Relaxed structures from a DFT study of the reaction O-Hf(OMe)3* + H2O → O-Hf(OH)(OMe)2* + MeOH (co-reactant's ligand exchange; following O-H* + Hf(OMe)4 → O-Hf(OMe)3* + MeOH; the grafted Hf is bonded to one O and one OH of the surface) on α-cristobalite SiO2(101) with 4.9 single silanols per nm²

They can include metastable forms and reference structures, such as a clean host or a free molecule. Learned potentials proposed many of the starting structures, and made any amorphous part.

A slab (C2H22HfO67Si32), relaxed in r2SCAN+rVV10 with the first 40 atoms held:
124
Lattice="12.8567 0 0 -2.0524 12.6918 0 0 0 25" pbc="T T F"
H 7.08 2.814 6
H 3.353 5.987 6
H -0.375 9.16 6
H 8.755 12.333 6
H 1.73 0.184 6.474
H 10.859 3.357 6.474
H 7.132 6.53 6.474
H 3.405 9.703 6.474
O 5.86 1.102 7.332
O 2.133 4.275 7.332
O 11.262 7.448 7.332
O 7.535 10.621 7.332
Si 6.589 2.542 7.355
Si 2.862 5.715 7.355
Si -0.866 8.888 7.355
Si 8.264 12.061 7.355
Si 2.254 0.295 7.843
O 9.267 0.518 7.774
Si 11.383 3.467 7.843
O 5.539 3.691 7.774
Si 7.656 6.64 7.843
O 1.812 6.864 7.774
Si 3.929 9.813 7.843
O 10.941 10.037 7.774
O 0 2.816 7.898
O 9.129 5.989 7.898
O 5.402 9.162 7.898
O 1.675 12.335 7.898
Si 5.232 0.017 8.345
O 2.383 1.84 8.29
Si 1.505 3.19 8.345
O 11.512 5.013 8.29
Si 10.634 6.363 8.345
O 7.785 8.186 8.29
Si 6.907 9.536 8.345
O 4.058 11.358 8.29
O 7.806 2.577 8.414
O 4.078 5.75 8.414
O 0.351 8.923 8.414
O 9.481 12.096 8.414
Si 9.108 1.721 8.849
Si 1.648 8.062 8.849
Si 10.78 11.238 8.85
O 10.407 2.677 8.863
Si 5.377 4.893 8.853
O 6.68 5.848 8.863
O 2.951 9.02 8.865
O -0.774 12.193 8.863
O 5.246 0.665 9.825
O 1.544 3.836 9.821
O 10.636 7.004 9.827
O 6.926 10.155 9.835
O 8.944 1.135 10.348
O 1.442 7.458 10.331
O 10.579 10.664 10.344
O 5.185 4.321 10.351
O 0.098 2.17 11.227
O 1.77 11.688 11.246
Si 4.582 0.423 11.272
Si 0.88 3.589 11.265
O 9.193 5.381 11.293
Si 9.993 6.788 11.29
O 5.473 8.524 11.313
Si 6.293 9.915 11.294
O 3.581 1.625 11.647
O -0.142 4.791 11.6
O 8.997 8.008 11.644
O 5.288 11.147 11.627
Si 9.453 1.382 11.867
Si 5.682 4.529 11.879
Si 1.948 7.662 11.854
Si -1.752 10.872 11.862
O -0.291 10.219 12.048
O 10.911 0.755 12.138
O 7.145 3.883 12.096
O 3.414 7.027 12.067
O 9.553 2.947 12.219
O 2.094 9.232 12.201
O -1.606 12.44 12.224
O 5.812 6.091 12.265
Si 1.248 10.604 12.342
O 5.775 0.444 12.378
Si 12.467 1.119 12.366
O 2.03 3.598 12.401
Si 8.677 4.298 12.385
O 11.178 6.786 12.389
Si 4.939 7.443 12.409
O 7.451 9.959 12.417
Si -0.369 5.913 12.75
Si 5.071 12.326 12.696
O 8.39 0.612 12.829
Si 3.359 2.762 12.792
O 4.638 3.752 12.841
O 0.907 6.907 12.834
Si 8.799 9.133 12.801
O 10.061 10.138 12.848
O -0.153 1.787 13.834
O 1.509 11.214 13.803
O 8.802 4.889 13.888
O 5.184 8.016 13.897
H 0.754 1.748 14.17
O 3.034 2.108 14.233
H 9.684 5.113 14.209
O -0.697 5.194 14.171
O 4.751 11.635 14.176
H -0.377 4.295 14.296
O 8.653 8.492 14.277
H 7.862 7.97 14.445
H 4.578 8.601 14.4
H 5.273 10.862 14.432
H 6.057 2.282 14.642
H 3.716 1.576 14.7
Hf 2.707 11.423 15.325
O 5.047 0.678 15.468
C 6.054 1.667 15.548
O 3.823 9.735 15.554
H 7.044 1.215 15.657
H 3.569 9.131 16.256
H 5.87 2.319 16.406
O 1.574 11.126 16.816
H -0.371 10.904 17.421
C 0.621 11.102 17.837
H 0.599 12.063 18.36
H 0.859 10.317 18.56
